Relaxed structures: P42/nmc Zn3P2(001) on I4mm Pb2ZrTiO6(110) [perovskite (100)]

1 cell of Zn3P2(001) on 2 of Pb2ZrTiO6(110), with [010] along [1-10]; the film is strained by +3.6% and +0.5% in the plane and −2.0% along its normal. The learned potential PET-MAD placed the film on the substrate, for up to three pairs of terminations. DFT then relaxed up to 6 Å on each side of the interface, with the rest of the substrate held and the rest of the film rigid, and the same atoms of each slab alone.

The interface (60 O, 32 P, 20 Pb, 10 Ti, 48 Zn and 10 Zr atoms), relaxed in r2SCAN+rVV10:
180
Lattice="5.5953 5.7694 0 -5.9489 5.7694 0 0 0 57.6" pbc="T T F"
Pb 1.296 1.428 6.915
O -0.97 1.566 6.887
Pb 1.119 7.197 6.915
O -1.147 7.335 6.887
O 1.721 3.697 7.016
Pb -1.673 3.857 6.984
O 1.544 9.467 7.016
Pb -1.85 9.627 6.984
Ti 1.474 4.089 8.837
O -0.025 5.158 8.776
O -2.957 5.531 8.805
O 2.815 5.531 8.805
Ti 1.297 9.858 8.837
O -0.202 10.928 8.776
O -2.338 2.858 8.939
Zr -1.452 6.897 8.882
Zr 4.32 6.897 8.882
O -2.515 8.628 8.939
O 0.628 2.261 8.98
O 0.452 8.03 8.98
O -4.029 3.914 10.848
O 1.743 3.914 10.848
Pb -1.588 4.095 10.942
Pb -1.765 9.864 10.942
O -1.052 1.11 10.97
O -1.228 6.88 10.97
Pb -4.515 7.101 10.997
Pb 1.257 7.101 10.997
Ti -1.277 1.239 12.927
O 0.276 2.449 12.927
O -2.594 2.515 12.927
Zr -4.265 4.136 12.927
Zr 1.508 4.136 12.927
O -2.616 5.418 12.927
O 3.156 5.418 12.927
O -5.667 5.496 12.927
O 0.105 5.496 12.927
Ti -1.454 7.008 12.927
O 0.1 8.218 12.927
O -2.77 8.285 12.927
O -1.081 1.049 14.877
Pb -1.526 4.279 14.936
O -1.258 6.818 14.877
Pb -4.501 7.164 14.936
Pb 1.271 7.164 14.936
Pb -1.703 10.049 14.936
O -4.056 3.934 14.995
O 1.716 3.933 14.995
Zr -1.29 1.251 16.945
O 0.358 2.534 16.945
O -2.692 2.611 16.945
Ti -4.252 4.124 16.945
Ti 1.52 4.124 16.945
O -2.698 5.334 16.945
O 3.074 5.334 16.945
O -5.568 5.4 16.945
O 0.204 5.4 16.945
Zr -1.467 7.021 16.945
O 0.182 8.303 16.945
O -2.869 8.38 16.945
O -4.056 3.934 18.896
O 1.716 3.933 18.896
O -1.081 1.049 19.014
Pb -1.526 4.279 18.955
O -1.258 6.818 19.014
Pb -4.501 7.164 18.955
Pb 1.271 7.164 18.955
Pb -1.703 10.049 18.955
O 0.204 2.513 20.923
Zr -4.295 4.165 20.927
O 3.08 5.499 20.923
Ti -1.463 7.017 20.947
O -2.755 8.278 20.937
Ti -1.239 1.201 21.012
O -2.596 2.528 20.984
Zr 1.589 4.056 20.978
O -2.597 5.402 20.956
O 0.137 5.457 21.013
O 0.125 8.193 20.952
O -0.1 11.284 20.981
Pb -1.372 4.14 22.705
Pb 1.413 7.01 22.703
O -1.228 6.795 22.927
O -1.238 1.201 23.001
O 1.585 9.654 22.983
O 1.561 4.085 23.087
Pb -4.321 6.952 23.426
Pb -1.486 9.877 23.425
Ti -4.135 4.009 24.796
O -5.56 5.393 24.768
O -2.813 8.325 24.827
Ti 1.472 4.17 24.899
O -2.844 5.453 24.943
Zr -1.344 6.903 24.901
Zr -1.351 1.31 25.024
O 0.056 8.448 24.95
O 0.371 2.543 25.067
O -2.749 2.666 25.129
O 3.066 5.32 25.068
O 0.2 5.405 25.116
Zn 0.781 2.13 27
Zn 3.489 4.925 27.002
P -0.764 0.742 27.826
P 2.115 3.546 28.032
Zn -1.944 1.891 29.493
Zn 0.117 11.079 29.46
Zn 0.933 4.693 29.714
Zn -2.674 8.189 29.752
P -0.879 3.593 30.634
P -3.801 6.387 30.633
P 1.991 6.531 30.633
P -0.898 9.359 30.629
Zn 0.807 2.28 31.801
Zn 3.349 4.882 31.798
Zn -2.109 5.222 31.837
Zn 0.322 7.703 31.834
Zn -2.21 2.143 32.36
Zn 0.449 10.752 32.371
P 2.086 3.576 33.358
P 4.891 6.45 33.374
P -3.675 3.563 33.469
P -0.889 6.462 33.466
Zn 0.61 4.993 34.515
Zn -2.389 7.931 34.518
Zn 0.525 1.938 34.908
Zn 3.638 5.216 34.909
Zn -2.45 4.835 35.016
Zn 0.663 8.093 35.018
P -0.75 3.546 36.167
P 1.969 6.409 36.172
P -3.752 6.519 36.172
P -1.032 9.383 36.172
Zn -4.951 4.834 37.345
Zn 3.167 8.101 37.341
Zn 0.366 5.208 37.461
Zn -2.158 7.726 37.466
Zn 0.707 2.159 37.8
Zn 3.455 5.009 37.802
P -0.713 0.697 38.891
P -3.687 3.581 38.895
P 2.084 3.58 38.993
P -0.891 6.466 38.997
Zn -2.32 5.013 40.087
Zn 0.53 7.928 40.086
Zn -1.977 1.956 40.424
Zn 0.194 10.976 40.426
Zn 0.82 4.831 40.544
Zn -2.603 8.098 40.546
P -0.856 3.614 41.72
P -3.801 6.409 41.72
P 2.021 6.518 41.716
P -0.925 9.316 41.719
Zn 0.838 2.321 42.873
Zn 3.325 4.834 42.871
Zn -2.134 5.216 42.983
Zn 0.35 7.709 42.978
Zn -2.218 2.16 43.373
Zn 0.428 10.764 43.374
P 2.085 3.575 44.444
P 4.878 6.461 44.424
P -0.889 6.462 44.544
P 1.904 9.347 44.523
Zn 0.618 4.998 45.531
Zn -2.394 7.926 45.533
Zn 0.501 1.935 46.05
Zn -2.419 4.88 46.063
Zn 3.664 5.222 46.053
Zn 0.633 8.047 46.063
P -0.724 3.594 47.249
P 1.968 6.39 47.253
P -3.751 6.538 47.25
P -1.062 9.332 47.253
Zn -2.488 2.418 48.108
Zn -4.891 4.745 48.102
Zn 0.299 5.301 48.412
Zn -2.085 7.623 48.415
P -3.689 3.59 49.794
P -0.888 6.463 50.076
Zn -2.347 5.011 50.702
Zn 0.523 7.968 50.682

The strained slab of P42/nmc Zn3P2(001) alone (32 P and 48 Zn atoms), relaxed in r2SCAN+rVV10:
80
Lattice="5.5953 5.7694 0 -5.9489 5.7694 0 0 0 38.4" pbc="T T F"
Zn 0.724 2.172 7.412
Zn 3.449 4.988 7.421
P -0.687 0.673 8.035
P 2.1 3.564 8.304
Zn -1.876 1.829 9.715
Zn -5.451 5.287 9.716
Zn 0.915 4.706 10.016
Zn -2.666 8.178 10.009
P -0.868 3.547 10.888
P -3.777 6.368 10.888
P 2.037 6.52 10.88
P -0.878 9.337 10.877
Zn 0.825 2.251 12.062
Zn 3.374 4.859 12.054
Zn -2.099 5.19 12.095
Zn 0.345 7.685 12.081
Zn 3.383 7.897 12.617
Zn 0.445 10.738 12.617
P 2.107 3.555 13.602
P 4.899 6.442 13.622
P -0.867 6.441 13.71
P 1.925 9.328 13.715
Zn 0.632 4.972 14.758
Zn -2.367 7.91 14.762
Zn 0.547 1.917 15.151
Zn 3.659 5.195 15.153
Zn -2.429 4.814 15.26
Zn 0.685 8.072 15.262
P -0.729 3.525 16.411
P 1.991 6.388 16.415
P -3.73 6.499 16.416
P -1.01 9.362 16.416
Zn -4.93 4.813 17.588
Zn 3.188 8.08 17.585
Zn 0.388 5.187 17.704
Zn -2.136 7.705 17.71
Zn 0.728 2.138 18.044
Zn 3.477 4.989 18.046
P -0.692 0.676 19.135
P -3.665 3.56 19.139
P 2.106 3.559 19.237
P -0.869 6.445 19.241
Zn -2.298 4.992 20.331
Zn 0.551 7.907 20.329
Zn -1.956 1.935 20.668
Zn 0.215 10.955 20.67
Zn 0.842 4.811 20.788
Zn -2.582 8.078 20.789
P -0.835 3.593 21.964
P -3.78 6.388 21.964
P 2.042 6.497 21.96
P -0.903 9.295 21.963
Zn 0.859 2.301 23.117
Zn 3.347 4.813 23.115
Zn -2.112 5.195 23.226
Zn 0.371 7.688 23.222
Zn -2.196 2.14 23.616
Zn 0.45 10.743 23.618
P 2.106 3.554 24.688
P 4.9 6.441 24.668
P -0.867 6.441 24.788
P 1.926 9.326 24.767
Zn 0.639 4.978 25.775
Zn -2.373 7.905 25.777
Zn 0.522 1.914 26.294
Zn -2.397 4.859 26.307
Zn 3.686 5.201 26.297
Zn 0.655 8.026 26.307
P -0.702 3.573 27.493
P 1.989 6.369 27.497
P -3.73 6.517 27.494
P -1.041 9.312 27.497
Zn -4.869 4.724 28.346
Zn -2.467 2.397 28.352
Zn 0.32 5.281 28.656
Zn -2.064 7.602 28.659
P -3.667 3.57 30.037
P -0.867 6.442 30.32
Zn -2.326 4.991 30.946
Zn 0.545 7.948 30.926

The interface (60 O, 32 P, 20 Pb, 10 Ti, 48 Zn and 10 Zr atoms), relaxed in r2SCAN+rVV10:
180
Lattice="5.5953 5.7694 0 -5.9489 5.7694 0 0 0 57.6" pbc="T T F"
O 0.216 2.483 6.97
O -2.659 5.479 6.978
O 0.097 5.491 7.035
O 3.113 5.479 6.978
O 0.039 8.253 6.97
O -0.08 11.26 7.035
O -2.594 2.519 7.057
Zr -4.258 4.131 7.054
Zr 1.514 4.131 7.054
O -2.771 8.288 7.057
Ti -1.272 1.241 7.154
Ti -1.449 7.011 7.154
Pb -1.467 4.229 8.822
Pb -4.43 7.129 8.847
Pb 1.342 7.129 8.847
Pb -1.644 9.998 8.822
O -1.112 1.079 8.949
O -1.289 6.848 8.949
O 1.671 3.965 9.001
O 1.494 9.734 9.001
O 0.354 2.541 11.019
Ti 1.515 4.126 11.022
O -2.693 5.32 11.015
O 3.079 5.32 11.015
O -5.551 5.396 11.005
O 0.221 5.396 11.005
Zr -1.466 7.015 11.03
Zr 4.306 7.015 11.03
O 0.177 8.31 11.019
O -2.873 8.36 10.982
O 2.899 8.36 10.982
Ti 1.338 9.896 11.022
O -4.056 3.934 12.947
O 1.716 3.933 12.947
Pb -1.526 4.279 13.005
Pb -4.501 7.164 13.005
Pb 1.271 7.164 13.005
Pb -1.703 10.049 13.005
O -1.081 1.049 13.064
O -1.258 6.818 13.064
Ti -1.277 1.239 15.015
O 0.276 2.449 15.015
O -2.594 2.515 15.015
Zr -4.265 4.136 15.015
Zr 1.508 4.136 15.015
O -2.616 5.418 15.015
O 3.156 5.418 15.015
O -5.667 5.496 15.015
O 0.105 5.496 15.015
Ti -1.454 7.008 15.015
O 0.1 8.218 15.015
O -2.77 8.285 15.015
O -1.081 1.049 16.965
Pb -1.526 4.279 17.024
O -1.258 6.818 16.965
Pb -4.501 7.164 17.024
Pb 1.271 7.164 17.024
Pb -1.703 10.049 17.024
O -4.056 3.934 17.083
O 1.716 3.933 17.083
Zr -1.29 1.251 19.033
O 0.358 2.534 19.033
O -2.692 2.611 19.033
Ti -4.252 4.124 19.033
Ti 1.52 4.124 19.033
O -2.698 5.334 19.033
O 3.074 5.334 19.033
O -5.568 5.4 19.033
O 0.204 5.4 19.033
Zr -1.467 7.021 19.033
O 0.182 8.303 19.033
O -2.869 8.38 19.033
Pb -4.431 7.176 20.945
O 1.719 3.915 20.98
Pb 1.313 7.195 20.987
O 1.477 9.679 20.99
Pb -1.613 10.08 21.003
Pb -1.433 4.327 21.065
O 4.499 6.729 21.097
O -1.245 6.853 21.124
O 0.444 2.27 22.882
O -2.384 2.741 23.026
O -0.119 5.211 23.031
O 0.323 8.01 23.049
Ti -1.235 1.326 23.058
Zr -4.191 4.133 23.078
Zr 1.56 4.115 23.074
O -2.792 5.634 23.071
Ti -1.439 7.052 23.09
O -0.287 10.968 23.131
O 2.958 5.623 23.195
O -2.582 8.478 23.171
O -0.95 1.164 24.933
Pb -1.196 4.343 24.984
Pb 4.345 4.612 24.96
O -1.077 6.778 24.995
Pb 1.365 1.508 25.085
O 1.242 3.771 25.063
Pb 1.274 7.229 25.068
O 1.459 9.53 25.084
Zn -1.551 7.212 26.873
Zn -4.336 4.254 26.961
P -3.128 5.924 27.797
P -0.304 8.744 27.918
Zn -1.943 4.747 29.458
Zn -4.309 7.043 29.468
Zn 0.822 7.638 29.676
Zn -1.462 9.848 29.657
P -0.055 0.156 30.565
P -2.953 2.983 30.566
P 2.676 2.999 30.588
P -0.232 5.803 30.591
Zn 0.945 10.047 31.739
Zn 1.444 4.63 31.788
Zn 3.857 7.093 31.76
Zn -1.588 7.455 31.755
Zn 1.323 1.543 32.31
Zn -1.616 4.38 32.306
P -3.108 5.861 33.317
P -0.311 8.754 33.309
P -0.133 2.977 33.409
P 2.662 5.869 33.412
Zn 4.162 4.4 34.461
Zn 1.163 7.338 34.465
Zn -4.355 4.623 34.855
Zn -1.872 7.115 34.854
Zn -1.381 1.731 34.964
Zn 1.101 4.242 34.962
P -3.076 3.021 36.118
P 2.801 2.953 36.113
P 5.521 5.816 36.118
P -0.201 5.927 36.118
Zn 1.123 1.739 37.287
Zn -1.4 4.241 37.291
Zn 3.918 4.615 37.407
Zn 1.394 7.133 37.412
Zn -4.538 4.417 37.748
Zn -1.691 7.335 37.746
P -0.135 2.988 38.841
P -3.111 5.873 38.837
P 2.661 5.873 38.943
P -0.313 8.756 38.939
Zn -1.514 1.566 40.032
Zn 1.231 4.42 40.033
Zn -1.85 4.614 40.372
Zn -4.375 7.132 40.37
Zn 0.948 7.506 40.492
Zn -1.577 10.008 40.49
P -0.023 0.155 41.662
P -2.969 2.954 41.665
P 2.695 3.021 41.666
P -0.25 5.816 41.666
Zn -1.56 7.498 42.819
Zn 0.928 10.01 42.818
Zn 1.418 4.623 42.929
Zn 3.901 7.116 42.924
Zn 1.334 1.568 43.319
Zn -1.616 4.402 43.321
P -3.114 5.869 44.37
P -0.313 8.752 44.39
P -0.14 2.985 44.469
P 2.662 5.869 44.49
Zn 4.169 4.406 45.477
Zn 1.157 7.333 45.479
Zn -1.411 1.685 46.01
Zn 1.133 4.287 46.009
Zn -4.328 4.63 45.999
Zn -1.897 7.112 45.996
P 2.828 3.001 47.195
P 5.519 5.798 47.199
P -0.2 5.945 47.196
P 2.489 8.739 47.199
Zn -1.339 4.153 48.048
Zn 1.063 1.825 48.054
Zn 3.85 4.709 48.358
Zn 1.466 7.03 48.361
P -0.137 2.998 49.74
P 2.663 5.87 50.023
Zn -1.521 1.606 50.628
Zn 1.204 4.419 50.648

The interface (60 O, 32 P, 20 Pb, 10 Ti, 48 Zn and 10 Zr atoms), relaxed in r2SCAN+rVV10:
180
Lattice="5.5953 5.7694 0 -5.9489 5.7694 0 0 0 57.6" pbc="T T F"
O 0.216 2.483 7.195
O -2.659 5.479 7.203
O 3.113 5.479 7.203
O 0.039 8.253 7.195
O -2.594 2.519 7.282
Zr -4.258 4.131 7.278
Zr 1.514 4.131 7.278
O 0.097 5.491 7.259
O -2.771 8.288 7.282
O -0.08 11.26 7.259
Ti -1.272 1.241 7.379
Ti -1.449 7.011 7.379
Pb -1.467 4.229 9.046
Pb -1.644 9.998 9.046
Pb -4.43 7.129 9.071
Pb 1.342 7.129 9.071
O -1.112 1.079 9.174
O 1.671 3.965 9.226
O -1.289 6.848 9.174
O 1.494 9.734 9.226
O 0.354 2.541 11.244
Ti 1.515 4.126 11.246
O -2.693 5.32 11.24
O 3.079 5.32 11.24
O -5.551 5.396 11.229
O 0.221 5.396 11.229
O 0.177 8.31 11.244
O -2.873 8.36 11.206
O 2.899 8.36 11.206
Ti 1.338 9.896 11.246
Zr -1.466 7.015 11.255
Zr 4.306 7.015 11.255
O -4.056 3.934 13.171
O 1.716 3.933 13.171
Pb -1.526 4.279 13.23
Pb -4.501 7.164 13.23
Pb 1.271 7.164 13.23
Pb -1.703 10.049 13.23
O -1.081 1.049 13.289
O -1.258 6.818 13.289
Ti -1.277 1.239 15.239
O 0.276 2.449 15.239
O -2.594 2.515 15.239
Zr -4.265 4.136 15.239
Zr 1.508 4.136 15.239
O -2.616 5.418 15.239
O 3.156 5.418 15.239
O -5.667 5.496 15.239
O 0.105 5.496 15.239
Ti -1.454 7.008 15.239
O 0.1 8.218 15.239
O -2.77 8.285 15.239
O -1.081 1.049 17.19
Pb -1.526 4.279 17.248
O -1.258 6.818 17.19
Pb -4.501 7.164 17.248
Pb 1.271 7.164 17.248
Pb -1.703 10.049 17.248
O -4.056 3.934 17.307
O 1.716 3.933 17.307
Zr -1.29 1.251 19.258
O 0.358 2.534 19.258
O -2.692 2.611 19.258
Ti -4.252 4.124 19.258
Ti 1.52 4.124 19.258
O -2.698 5.334 19.258
O 3.074 5.334 19.258
O -5.568 5.4 19.258
O 0.204 5.4 19.258
Zr -1.467 7.021 19.258
O 0.182 8.303 19.258
O -2.869 8.38 19.258
O -4.036 3.931 21.205
O 1.739 3.996 21.215
Pb -1.534 4.21 21.169
Pb 1.245 7.075 21.226
Pb -1.731 10.008 21.211
O -1.168 6.836 21.322
O 4.48 6.805 21.348
Pb -4.544 7.073 21.289
O -2.429 5.255 23.108
O -2.988 8.069 23.249
O 0.057 2.62 23.294
Zr 1.516 4.064 23.302
O 3.373 5.202 23.273
O -5.387 5.73 23.255
Ti -1.537 6.965 23.282
Ti 4.277 6.994 23.315
Zr 1.355 9.856 23.299
O 0.398 5.722 23.357
O 2.815 8.091 23.396
O -0.108 8.41 23.421
O 4.562 6.642 25.219
O -1.368 6.684 25.157
Pb -4.549 6.834 25.207
Pb 0.945 7.056 25.183
O 1.89 4.019 25.308
O -3.905 4.414 25.288
Pb -1.639 4.361 25.309
Pb -1.764 10.047 25.293
Zn 4.123 7.099 27.1
Zn 1.401 4.201 27.187
P -0.226 2.938 28.023
P 2.639 5.796 28.143
Zn 0.965 1.813 29.714
Zn -1.352 4.062 29.726
Zn 3.761 4.726 29.925
Zn 1.516 6.899 29.907
P -0.028 0.058 30.843
P 2.688 2.887 30.83
P -3.041 2.961 30.848
P -0.299 5.8 30.824
Zn -1.566 7.445 31.959
Zn 0.878 9.949 31.981
Zn 1.381 4.54 32.063
Zn 3.88 7.087 32.071
Zn 1.33 1.496 32.56
Zn -1.637 4.358 32.564
P -3.137 5.803 33.583
P -0.348 8.689 33.574
P -0.161 2.919 33.651
P 2.632 5.807 33.667
Zn 4.131 4.339 34.716
Zn 1.132 7.276 34.72
Zn -4.386 4.562 35.11
Zn -1.903 7.053 35.109
Zn -1.411 1.669 35.219
Zn 1.071 4.181 35.218
P 2.771 2.892 36.368
P 5.49 5.755 36.373
P -0.231 5.865 36.373
P 2.489 8.729 36.373
Zn 1.092 1.677 37.543
Zn -1.431 4.179 37.546
Zn 3.887 4.554 37.662
Zn 1.363 7.072 37.668
Zn -1.721 7.274 38.001
Zn 1.027 10.124 38.003
P -0.166 2.927 39.096
P -3.142 5.812 39.092
P 2.63 5.812 39.199
P -0.344 8.695 39.194
Zn -1.545 1.505 40.287
Zn 1.201 4.359 40.288
Zn -1.881 4.553 40.627
Zn -4.405 7.071 40.626
Zn 0.917 7.444 40.747
Zn -1.608 9.947 40.745
P -0.053 0.094 41.918
P 2.665 2.959 41.922
P -0.281 5.755 41.922
P 2.596 8.662 41.92
Zn -1.59 7.437 43.075
Zn 0.897 9.949 43.073
Zn 1.387 4.562 43.184
Zn 3.871 7.055 43.18
Zn 1.303 1.506 43.574
Zn -1.646 4.34 43.576
P -3.145 5.807 44.625
P -0.343 8.69 44.645
P -0.17 2.924 44.725
P 2.632 5.807 44.745
Zn 4.135 4.349 45.766
Zn 1.133 7.27 45.771
Zn -4.405 4.525 46.181
Zn -1.88 7.084 46.181
Zn -1.402 1.676 46.291
Zn 1.058 4.182 46.289
P 2.754 2.958 47.435
P -0.207 5.832 47.445
P 5.461 5.79 47.439
P 2.5 8.66 47.448
Zn -1.988 4.703 48.466
Zn -4.302 6.925 48.455
Zn 0.837 7.534 48.687
Zn -1.545 9.863 48.678
Zn -1.757 7.301 49.304
Zn 1.034 10.117 49.298
P -3.153 5.816 50.277
P -0.352 8.701 50.425

The strained slab of P42/nmc Zn3P2(001) alone (32 P and 48 Zn atoms), relaxed in r2SCAN+rVV10:
80
Lattice="5.5953 5.7694 0 -5.9489 5.7694 0 0 0 35.84" pbc="T T F"
P -0.071 2.973 6.618
P 2.518 5.764 6.849
Zn 4.43 6.84 6.802
Zn 1.998 3.612 7.322
Zn -1.239 3.975 8.394
Zn 0.852 1.74 8.534
Zn 1.549 6.87 8.685
Zn 3.73 4.885 8.77
P -2.967 2.948 9.596
P 2.69 2.908 9.636
P -0.309 5.774 9.573
P -0.001 0.007 9.748
Zn -1.511 7.445 10.701
Zn 0.986 9.891 10.8
Zn 1.347 4.583 10.868
Zn 3.891 7.128 10.902
Zn -1.622 4.423 11.292
Zn 1.296 1.505 11.392
P -0.18 2.967 12.438
P -3.139 5.826 12.37
P -0.344 8.679 12.352
P 2.641 5.811 12.456
Zn 4.14 4.343 13.505
Zn 1.141 7.28 13.508
Zn -4.376 4.566 13.899
Zn -1.893 7.058 13.898
Zn -1.402 1.673 14.008
Zn 1.08 4.185 14.006
P 2.78 2.896 15.157
P 5.499 5.759 15.162
P -0.222 5.869 15.162
P 2.498 8.733 15.162
Zn 1.102 1.681 16.331
Zn -1.421 4.183 16.334
Zn 3.896 4.558 16.451
Zn 1.372 7.076 16.456
Zn -1.712 7.278 16.79
Zn 1.036 10.129 16.792
P -0.157 2.931 17.885
P -3.132 5.816 17.881
P 2.639 5.816 17.987
P -0.335 8.699 17.983
Zn -1.536 1.509 19.076
Zn 1.21 4.363 19.077
Zn -1.871 4.557 19.416
Zn -4.396 7.075 19.414
Zn 0.927 7.448 19.536
Zn -1.598 9.95 19.534
P -0.044 0.098 20.706
P 2.674 2.963 20.71
P -0.271 5.759 20.71
P 2.606 8.666 20.709
Zn -1.581 7.441 21.863
Zn 0.907 9.953 21.861
Zn 1.396 4.566 21.972
Zn 3.88 7.059 21.968
Zn 1.312 1.51 22.363
Zn -1.637 4.344 22.364
P -3.136 5.811 23.414
P -0.334 8.694 23.434
P -0.161 2.928 23.513
P 2.641 5.811 23.534
Zn 4.144 4.353 24.555
Zn 1.143 7.274 24.56
Zn -4.395 4.529 24.969
Zn -1.871 7.088 24.969
Zn -1.392 1.68 25.08
Zn 1.067 4.186 25.078
P 2.763 2.962 26.224
P -0.197 5.836 26.234
P 5.47 5.794 26.228
P 2.51 8.664 26.237
Zn -4.293 6.929 27.243
Zn -1.979 4.707 27.255
Zn 0.846 7.537 27.475
Zn -1.535 9.867 27.467
Zn -1.747 7.305 28.093
Zn 1.043 10.121 28.086
P -3.144 5.821 29.065
P -0.342 8.705 29.213
